Relaxed surfaces of Cu5Al (P-62m)

Miller indices refer to the conventional cell with roughly a = 4.5 Å, c = 4.2 Å. A slab's termination, or an adsorbate's site, needn't be the most stable one. Unless it was free, the lattice is the bulk crystal's, which may come from another functional.

A (0001) slab (2 Al and 10 Cu atoms), relaxed in RPBE with the first 6 atoms held:
12
Lattice="4.5386 0 0 -2.2693 3.9306 0 0 0 20.5572" pbc="T T F"
Cu 3.031 0 5.822
Cu 0.754 1.306 5.822
Cu -1.515 2.625 5.822
Al 0 0 7.959
Cu 2.269 1.31 7.959
Cu 0 2.62 7.959
Cu 3.024 0 10.098
Cu 0.757 1.312 10.098
Cu -1.512 2.619 10.098
Cu 2.269 1.31 12.246
Cu 0 2.62 12.246
Al 0 0 12.29

A (0001) slab with O added as an adsorbate (6 Al, 30 Cu and 1 O atoms), relaxed in RPBE with the first 18 atoms held:
37
Lattice="0 7.8612 0 -6.808 3.9306 0 0 0 20.5572" pbc="T T F"
Cu -1.515 2.625 5.822
Cu -3.777 3.931 5.822
Cu -6.054 5.236 5.822
Cu -1.515 5.236 5.822
Cu -3.785 6.555 5.822
Cu -6.046 7.861 5.822
Cu -1.508 7.861 5.822
Cu -3.785 9.167 5.822
Cu -6.054 10.486 5.822
Al 0 0 7.959
Cu -2.269 1.31 7.959
Cu -4.539 2.62 7.959
Cu 0 2.62 7.959
Al -2.269 3.931 7.959
Cu -4.539 5.241 7.959
Cu 0 5.241 7.959
Cu -2.269 6.551 7.959
Al -4.539 7.861 7.959
Cu -1.484 2.628 10.111
Cu -3.791 3.96 10.111
Cu -6.051 5.242 10.129
Cu -1.514 5.239 10.07
Cu -3.785 6.569 10.12
Cu -6.035 7.867 10.12
Cu -1.506 7.86 10.067
Cu -3.774 9.186 10.092
Cu -6.055 10.487 10.067
Cu -2.237 1.305 12.224
Cu -4.559 2.645 12.224
Cu -0.036 5.265 12.199
Cu -2.231 6.532 12.199
Al -2.284 3.906 12.271
Al -0.032 7.806 12.288
Cu -0.082 2.611 12.362
Cu -4.505 5.165 12.362
Al -4.457 8.003 12.355
O -5.184 6.744 13.351

A (0001) slab with O added as an adsorbate (6 Al, 30 Cu and 1 O atoms), relaxed in RPBE with the first 18 atoms held:
37
Lattice="0 7.8612 0 -6.808 3.9306 0 0 0 20.5572" pbc="T T F"
Cu -1.515 2.625 5.822
Cu -3.777 3.931 5.822
Cu -6.054 5.236 5.822
Cu -1.515 5.236 5.822
Cu -3.785 6.555 5.822
Cu -6.046 7.861 5.822
Cu -1.508 7.861 5.822
Cu -3.785 9.167 5.822
Cu -6.054 10.486 5.822
Al 0 0 7.959
Cu -2.269 1.31 7.959
Cu -4.539 2.62 7.959
Cu 0 2.62 7.959
Al -2.269 3.931 7.959
Cu -4.539 5.241 7.959
Cu 0 5.241 7.959
Cu -2.269 6.551 7.959
Al -4.539 7.861 7.959
Cu -3.784 9.168 10.043
Cu -1.5 2.622 10.109
Cu -3.787 3.942 10.109
Cu -6.062 5.223 10.122
Cu -1.513 5.241 10.057
Cu -3.805 6.533 10.11
Cu -6.056 7.833 10.11
Cu -1.505 7.873 10.118
Cu -6.045 10.495 10.118
Cu -2.321 6.522 12.233
Cu -6.807 9.113 12.233
Cu -2.319 9.169 12.198
Cu -4.516 10.437 12.198
Al -2.265 3.937 12.269
Al -4.523 7.888 12.274
Cu -0.027 2.662 12.373
Cu -4.489 5.238 12.373
Al -0.102 7.685 12.374
O -6.19 5.002 13.386

A (0001) slab (4 Al and 20 Cu atoms), relaxed in r2SCAN with the first 12 atoms held:
24
Lattice="4.4327 0 0 -2.2163 3.8388 0 0 0 28.7567" pbc="T T F"
Cu 2.947 0 11.246
Cu 0.743 1.286 11.246
Cu -1.474 2.553 11.246
Al 0 0 13.334
Cu 2.216 1.28 13.334
Cu 0 2.559 13.334
Cu 2.947 0 15.422
Cu 0.743 1.286 15.422
Cu -1.474 2.553 15.422
Al 0 0 17.511
Cu 2.216 1.28 17.511
Cu 0 2.559 17.511
Cu 2.958 0 7.088
Cu 0.738 1.278 7.088
Cu -1.479 2.561 7.088
Al 0 0 9.159
Cu 2.216 1.28 9.162
Cu 0 2.559 9.162
Cu 2.953 0 19.6
Cu 0.74 1.282 19.6
Cu -1.476 2.557 19.6
Cu 2.216 1.28 21.67
Cu 0 2.559 21.67
Al 0 0 21.759

A (11-21) slab (6 Al and 30 Cu atoms), relaxed in r2SCAN with the first 12 atoms held:
36
Lattice="6.0901 0 0 1.2506 5.9603 0 0 0 24.2618" pbc="T T F"
Cu 6.441 1.942 10.996
Cu 4.836 3.927 10.985
Cu 3.223 5.905 10.996
Cu 4.477 0.338 11.319
Al 2.864 2.325 11.319
Cu 1.251 4.312 11.319
Cu 0.359 0.292 12.943
Cu 4.836 2.27 12.953
Cu 3.215 4.267 12.953
Cu 2.864 0.677 13.276
Cu 1.251 2.664 13.276
Al 5.728 4.651 13.276
Cu 3.609 1.273 7.167
Cu 1.987 3.27 7.167
Cu 6.477 5.259 7.164
Al 4.491 3.647 7.326
Cu 6.11 1.659 7.412
Cu 2.879 5.639 7.412
Cu 1.969 1.599 9.02
Cu 6.442 3.576 9.037
Cu 4.823 5.57 9.037
Al 0.018 0.015 9.371
Cu 4.483 2.003 9.383
Cu 2.881 3.976 9.383
Cu 4.819 0.625 14.901
Cu 3.225 2.618 14.865
Cu 1.601 4.588 14.901
Al 1.266 1.028 15.244
Cu 5.732 3.01 15.242
Cu 4.123 4.991 15.242
Cu 3.224 0.962 16.873
Cu 1.604 2.958 16.873
Cu 6.078 4.935 16.854
Cu 5.71 1.334 17.121
Cu 2.479 5.315 17.121
Al 4.092 3.322 17.182

A (11-20) slab (5 Al and 25 Cu atoms), relaxed in r2SCAN with the first 12 atoms held:
30
Lattice="4.1762 0 0 0 7.6776 0 0 0 23.748" pbc="T T F"
Cu 2.088 0 10.017
Cu 2.088 2.553 10.029
Cu 2.088 5.125 10.029
Al 0 0 11.503
Cu 0 2.559 11.503
Cu 0 5.118 11.503
Cu 2.088 1.286 12.245
Cu 2.088 3.839 12.234
Cu 2.088 6.391 12.245
Cu 0 1.28 13.719
Al 0 3.839 13.719
Cu 0 6.398 13.719
Al 0 0 7.111
Cu 0 2.56 7.168
Cu 0 5.118 7.168
Cu 2.088 1.28 7.761
Cu 2.088 3.839 7.769
Cu 2.088 6.397 7.761
Cu 0 1.272 9.315
Al 0 3.839 9.298
Cu 0 6.405 9.315
Cu 2.088 0 14.42
Cu 2.088 2.549 14.441
Cu 2.088 5.129 14.441
Cu 0 2.563 15.972
Cu 0 5.115 15.972
Al 0 0 16.052
Cu 2.088 3.839 16.54
Cu 2.088 1.288 16.572
Cu 2.088 6.389 16.572

A (22-41) slab (10 Al and 50 Cu atoms), relaxed in r2SCAN with the first 24 atoms held:
60
Lattice="7.6776 0 0 3.8388 8.6415 0 0 0 23.9622" pbc="T T F"
Al 3.839 3.468 10.283
Cu 6.398 3.468 10.283
Cu 8.957 3.468 10.283
Cu 2.553 1.259 10.466
Cu 5.125 1.259 10.466
Cu 7.678 1.262 10.454
Al 3.839 7.505 11.354
Cu 6.398 7.505 11.354
Cu 8.957 7.505 11.354
Cu 2.553 5.296 11.537
Cu 5.125 5.296 11.537
Cu 7.678 5.299 11.525
Cu 2.559 2.9 12.426
Cu 5.118 2.9 12.426
Al 7.678 2.9 12.426
Cu 1.286 0.691 12.608
Cu 3.839 0.694 12.597
Cu 6.391 0.691 12.608
Cu 5.118 6.936 13.497
Al 7.678 6.936 13.497
Cu 10.237 6.936 13.497
Cu 3.839 4.73 13.668
Cu 6.391 4.727 13.679
Cu 8.964 4.727 13.679
Al 7.678 0.003 7.115
Cu 6.397 8.628 7.184
Cu 8.958 8.628 7.184
Cu 5.117 6.466 7.343
Cu 7.678 6.477 7.335
Cu 10.239 6.466 7.343
Cu 2.569 4.049 8.147
Cu 5.108 4.049 8.147
Al 7.678 4.036 8.078
Cu 1.284 1.864 8.276
Cu 3.839 1.863 8.272
Cu 6.393 1.864 8.276
Al 7.678 8.103 9.249
Cu 5.11 8.095 9.272
Cu 10.245 8.095 9.272
Cu 3.839 5.858 9.39
Cu 6.392 5.85 9.396
Cu 8.963 5.85 9.396
Cu 1.269 2.344 14.57
Cu 6.408 2.344 14.57
Al 3.839 2.359 14.56
Cu 2.551 0.113 14.701
Cu 5.127 0.113 14.701
Cu 7.678 0.109 14.676
Cu 6.402 6.347 15.682
Cu 8.953 6.347 15.682
Cu 2.545 4.155 15.82
Cu 5.133 4.155 15.82
Cu 7.678 4.169 15.8
Al 3.839 6.326 15.76
Cu 2.561 1.752 16.639
Cu 5.117 1.752 16.639
Al 7.678 1.78 16.718
Cu 7.678 8.239 16.74
Cu 5.118 8.252 16.774
Cu 10.237 8.252 16.774

A (21-32) slab (9 Al and 45 Cu atoms), relaxed in r2SCAN with the first 20 atoms held:
54
Lattice="6.0901 0 0 0.3626 9.7931 0 0 0 24.8616" pbc="T T F"
Cu 4.84 3.834 10.642
Cu 2.867 5.459 10.645
Cu 0.363 5.78 11.04
Cu 4.489 7.416 11.044
Al 1.976 7.727 11.437
Cu 6.093 9.363 11.431
Cu 1.254 1.506 11.836
Cu 3.589 9.674 11.834
Cu 4.84 1.827 12.231
Cu 2.876 3.463 12.235
Al 0.363 3.774 12.628
Cu 4.48 5.41 12.622
Cu 1.976 5.721 13.026
Cu 6.093 7.346 13.028
Cu 3.589 7.667 13.423
Cu 1.625 9.303 13.427
Cu 2.867 1.457 13.814
Al 5.202 9.614 13.82
Cu 0.363 1.768 14.217
Cu 4.48 3.393 14.219
Cu 1.243 7.678 7.266
Cu 4.856 7.977 7.557
Cu 2.877 9.53 7.583
Al 6.093 0.121 7.789
Cu 4.089 1.661 7.947
Cu 1.62 1.993 8.27
Cu 5.721 3.552 8.323
Cu 3.212 3.901 8.651
Cu 1.258 5.522 8.652
Al 4.836 5.826 8.92
Cu 2.906 7.426 9.019
Cu 0.35 7.774 9.491
Cu 4.483 9.435 9.486
Cu 5.753 1.576 9.855
Cu 1.951 9.726 9.877
Cu 1.262 3.54 10.226
Al 3.205 1.903 10.264
Cu 1.963 3.703 14.63
Cu 6.113 5.35 14.603
Al 3.568 5.668 15.007
Cu 1.618 7.315 14.971
Cu 5.207 7.601 15.385
Cu 3.241 9.257 15.378
Cu 0.701 9.609 15.829
Cu 4.482 1.422 15.873
Cu 6.085 3.346 16.187
Al 1.979 1.739 16.279
Cu 3.607 3.681 16.54
Cu 1.606 5.258 16.604
Cu 5.219 5.583 16.917
Cu 3.234 7.165 16.995
Cu 4.828 9.101 17.273
Al 0.727 7.488 17.372
Cu 2.349 9.368 17.615

A (21-32) slab (9 Al and 45 Cu atoms), relaxed in r2SCAN with the first 18 atoms held:
54
Lattice="6.0901 0 0 0.3626 9.7931 0 0 0 24.4686" pbc="T T F"
Cu 0.363 5.78 10.645
Cu 4.489 7.416 10.649
Al 1.976 7.727 11.042
Cu 6.093 9.363 11.036
Cu 1.254 1.506 11.441
Cu 3.589 9.674 11.439
Cu 4.84 1.827 11.836
Cu 2.876 3.463 11.84
Al 0.363 3.774 12.233
Cu 4.48 5.41 12.227
Cu 1.976 5.721 12.63
Cu 6.093 7.346 12.633
Cu 3.589 7.667 13.028
Cu 1.625 9.303 13.032
Cu 2.867 1.457 13.419
Al 5.202 9.614 13.425
Cu 0.363 1.768 13.822
Cu 4.48 3.393 13.824
Cu 4.82 8.004 7.22
Cu 2.893 9.588 7.238
Al 0.039 0.065 7.479
Cu 4.131 1.662 7.559
Cu 1.613 2.005 7.878
Cu 5.715 3.568 7.95
Cu 3.22 3.893 8.26
Cu 1.247 5.494 8.307
Al 4.819 5.846 8.522
Cu 2.84 7.451 8.61
Cu 0.394 7.762 9.011
Cu 4.496 9.435 9.111
Cu 5.755 1.601 9.485
Cu 1.957 9.717 9.492
Cu 1.266 3.533 9.843
Al 3.211 1.904 9.866
Cu 2.883 5.477 10.222
Cu 4.827 3.861 10.273
Cu 1.965 3.707 14.249
Cu 6.109 5.335 14.215
Al 3.57 5.671 14.62
Cu 1.616 7.298 14.584
Cu 5.194 7.597 14.999
Cu 3.233 9.25 14.986
Cu 4.455 1.434 15.447
Cu 0.708 9.541 15.366
Al 2.028 1.774 15.892
Cu 6.097 3.351 15.859
Cu 3.648 3.704 16.17
Cu 1.617 5.268 16.219
Cu 5.225 5.61 16.539
Cu 3.228 7.213 16.608
Cu 4.822 9.151 16.897
Al 0.725 7.503 16.998
Cu 6.106 1.263 17.213
Cu 2.303 9.426 17.25

A (30-32) slab (10 Al and 50 Cu atoms), relaxed in r2SCAN:
60
Lattice="4.4327 0 0 0 14.694 0 0 0 23.9708" pbc="T T F"
Cu 0.027 1.37 7.212
Cu 0.693 3.822 7.222
Cu 0.077 6.288 7.182
Cu 0.717 8.732 7.212
Al 0.03 11.169 7.15
Cu 0.692 13.615 7.196
Al 2.282 5.585 8.046
Cu 2.229 0.68 8.119
Cu 2.925 3.116 8.133
Cu 2.94 8.024 8.099
Cu 2.246 10.479 8.102
Cu 2.913 12.916 8.085
Al 4.423 0.004 9.284
Cu 0.738 2.461 9.278
Cu 0.001 4.911 9.286
Cu 0.737 7.359 9.288
Cu 4.429 9.812 9.284
Cu 0.752 12.253 9.31
Cu 2.928 1.793 10.34
Cu 2.226 4.259 10.323
Cu 2.942 6.681 10.329
Al 2.228 9.136 10.325
Cu 2.954 11.589 10.31
Cu 2.228 14.036 10.329
Cu 0.725 1.108 11.441
Cu 0.727 6.014 11.443
Cu 0.724 10.901 11.446
Al 0.007 3.565 11.462
Cu 0 8.464 11.455
Cu 0.004 13.358 11.459
Cu 2.942 0.447 12.53
Cu 2.22 2.891 12.511
Cu 2.94 5.348 12.525
Cu 2.216 7.785 12.515
Cu 2.943 10.235 12.527
Al 2.223 12.684 12.509
Cu 0.011 2.213 13.642
Al 0.012 7.113 13.646
Cu 0.725 9.568 13.641
Cu 0.01 11.99 13.648
Cu 0.712 14.456 13.631
Cu 0.737 4.66 13.66
Al 2.207 1.551 14.687
Cu 2.968 3.996 14.66
Cu 2.213 6.437 14.687
Cu 2.954 8.889 14.682
Cu 2.217 11.338 14.685
Cu 2.954 13.788 14.693
Cu 0.708 13.133 15.838
Cu 0.012 0.875 15.851
Cu 0.697 3.333 15.886
Cu 0.03 5.77 15.868
Cu 0.724 8.225 15.872
Al 0.065 10.664 15.925
Cu 2.91 12.427 16.749
Cu 2.243 0.185 16.759
Cu 2.908 2.634 16.775
Al 2.247 5.08 16.82
Cu 2.933 7.517 16.759
Cu 2.293 9.961 16.789

A (11-22) slab (7 Al and 35 Cu atoms), relaxed in r2SCAN with the first 18 atoms held:
42
Lattice="6.0901 0 0 0 7.6776 0 0 0 24.2775" pbc="T T F"
Cu 2.513 0 10.11
Cu 2.505 2.553 10.118
Cu 2.505 5.125 10.118
Cu 4.477 1.28 11.128
Al 4.477 3.839 11.128
Cu 4.477 6.398 11.128
Cu 0.891 1.286 11.637
Cu 0.9 3.839 11.629
Cu 0.891 6.391 11.637
Al 2.864 0 12.648
Cu 2.864 2.559 12.648
Cu 2.864 5.118 12.648
Cu 5.377 0 13.149
Cu 5.368 2.553 13.157
Cu 5.368 5.125 13.157
Cu 1.251 1.28 14.168
Al 1.251 3.839 14.168
Cu 1.251 6.398 14.168
Cu 5.762 0 7.242
Cu 5.79 2.564 7.251
Cu 5.79 5.114 7.251
Al 1.702 3.839 8.009
Cu 1.642 1.27 8.101
Cu 1.642 6.408 8.101
Cu 4.083 1.289 8.562
Cu 4.105 3.839 8.573
Cu 4.083 6.389 8.562
Al 6.086 0 9.633
Cu 0.004 2.568 9.652
Cu 0.004 5.11 9.652
Cu 3.778 1.29 14.637
Cu 3.782 3.839 14.612
Cu 3.778 6.388 14.637
Cu 5.765 2.568 15.722
Cu 5.765 5.109 15.722
Al 5.809 0 15.786
Cu 2.187 0 16.141
Cu 2.128 2.551 16.183
Cu 2.128 5.127 16.183
Cu 4.083 1.287 17.061
Al 4.067 3.839 17.109
Cu 4.083 6.391 17.061

A (21-30) slab (8 Al and 40 Cu atoms), relaxed in r2SCAN with the first 18 atoms held:
48
Lattice="4.1762 0 0 0 11.7278 0 0 0 25.7526" pbc="T T F"
Cu 0 5.864 10.939
Cu 2.088 9.78 10.942
Cu 0 3.351 11.423
Cu 2.088 7.254 11.428
Al 0 0.838 11.906
Cu 2.088 4.746 11.899
Cu 2.088 2.241 12.393
Cu 0 10.052 12.39
Cu 0 7.539 12.874
Cu 2.088 11.443 12.879
Cu 2.088 8.934 13.35
Al 0 5.026 13.357
Cu 0 2.513 13.841
Cu 2.088 6.43 13.844
Cu 0 0 14.325
Cu 2.088 3.903 14.33
Cu 2.088 1.395 14.801
Al 0 9.215 14.808
Cu 0 2.445 7.239
Al 0 11.69 7.584
Cu 2.088 3.754 7.668
Cu 2.088 1.303 8.006
Cu 0 9.222 8.108
Cu 2.088 10.568 8.475
Cu 0 6.759 8.573
Al 0 4.248 8.965
Cu 2.088 8.105 8.965
Cu 2.088 5.623 9.404
Cu 0 1.668 9.543
Cu 2.088 3.067 10.013
Cu 0 10.896 9.992
Cu 2.088 0.548 10.435
Al 0 8.376 10.457
Cu 0 6.697 15.311
Cu 2.088 10.621 15.288
Cu 0 4.2 15.749
Cu 2.088 8.093 15.763
Cu 2.088 5.584 16.205
Al 0 1.654 16.341
Cu 2.088 3.03 16.773
Cu 0 10.885 16.782
Cu 2.088 0.516 17.168
Cu 0 8.42 17.266
Cu 2.088 9.763 17.596
Al 0 5.968 17.83
Cu 0 3.503 18.086
Cu 2.088 7.302 18.1
Cu 2.088 4.797 18.518

A (21-30) slab (8 Al and 40 Cu atoms), relaxed in r2SCAN with the first 18 atoms held:
48
Lattice="4.1762 0 0 0 11.7278 0 0 0 25.75" pbc="T T F"
Al 0 4.188 10.939
Cu 2.088 8.096 10.932
Cu 0 1.675 11.423
Cu 2.088 5.592 11.425
Cu 2.088 3.066 11.912
Cu 0 10.89 11.906
Cu 2.088 0.557 12.382
Al 0 8.377 12.39
Cu 0 5.864 12.874
Cu 2.088 9.78 12.876
Cu 0 3.351 13.357
Cu 2.088 7.254 13.362
Al 0 0.838 13.841
Cu 2.088 4.746 13.833
Cu 2.088 2.241 14.327
Cu 0 10.052 14.325
Cu 0 7.539 14.808
Cu 2.088 11.443 14.813
Cu 0 0.804 7.239
Cu 2.088 2.123 7.688
Cu 0 10.05 7.65
Cu 2.088 11.401 8
Al 0 7.552 8.068
Cu 0 5.057 8.548
Cu 2.088 8.92 8.481
Cu 0 2.582 8.973
Cu 2.088 6.426 8.963
Cu 2.088 3.942 9.402
Al 0 0.003 9.525
Cu 2.088 1.429 10.011
Cu 0 9.208 10.001
Cu 2.088 10.604 10.45
Cu 0 6.7 10.457
Al 0 5.01 15.286
Cu 2.088 8.94 15.268
Cu 0 2.497 15.738
Cu 2.088 6.423 15.747
Cu 2.088 3.884 16.231
Cu 0 11.705 16.341
Cu 2.088 1.343 16.774
Al 0 9.211 16.862
Cu 2.088 10.58 17.183
Cu 0 6.693 17.253
Cu 2.088 8.05 17.606
Cu 0 4.211 17.731
Cu 2.088 5.559 18.055
Al 0 1.74 18.154
Cu 2.088 3.078 18.546

A (21-31) slab (8 Al and 40 Cu atoms), relaxed in r2SCAN with the first 18 atoms held:
48
Lattice="6.0901 0 0 -1.9757 8.5137 0 0 0 24.8834" pbc="T T F"
Al 2.864 2.713 10.504
Cu 1.972 0.322 10.737
Cu 4.477 0.78 10.96
Cu 1.61 6.908 11.182
Cu 4.114 7.36 11.417
Cu 3.215 4.979 11.648
Al -0.363 5.426 11.874
Cu 4.836 3.035 12.107
Cu 1.251 3.493 12.331
Cu 0.359 1.108 12.552
Cu 2.864 1.559 12.788
Cu -0.012 7.692 13.019
Al 2.501 8.139 13.245
Cu 1.61 5.748 13.478
Cu 4.114 6.206 13.702
Cu 3.223 3.821 13.923
Cu -0.363 4.272 14.158
Cu 4.828 1.891 14.389
Cu 3.302 7.16 7.243
Cu -0.356 7.677 7.439
Cu -1.205 5.301 7.632
Al 1.261 5.763 7.725
Cu 0.4 3.407 8.081
Cu 2.873 3.87 8.228
Cu 1.997 1.496 8.441
Cu 4.465 1.984 8.664
Cu 1.623 8.113 8.844
Al 0.005 0.087 9.087
Cu 3.215 6.116 9.404
Cu -0.344 6.594 9.64
Cu 4.831 4.187 9.82
Cu 1.254 4.665 10.071
Cu 0.347 2.273 10.291
Al 1.261 2.349 14.609
Cu -1.618 8.459 14.827
Cu 2.868 0.405 15.073
Cu -0.005 6.526 15.234
Cu 2.508 6.999 15.492
Cu 1.613 4.548 15.809
Al 4.103 5.007 16.062
Cu 3.226 2.625 16.239
Cu -0.368 3.108 16.444
Cu 4.832 0.733 16.652
Cu 1.2 1.192 16.836
Cu -1.624 7.347 17.1
Al 0.832 7.856 17.361
Cu 0.025 5.466 17.456
Cu 2.432 6.006 17.671
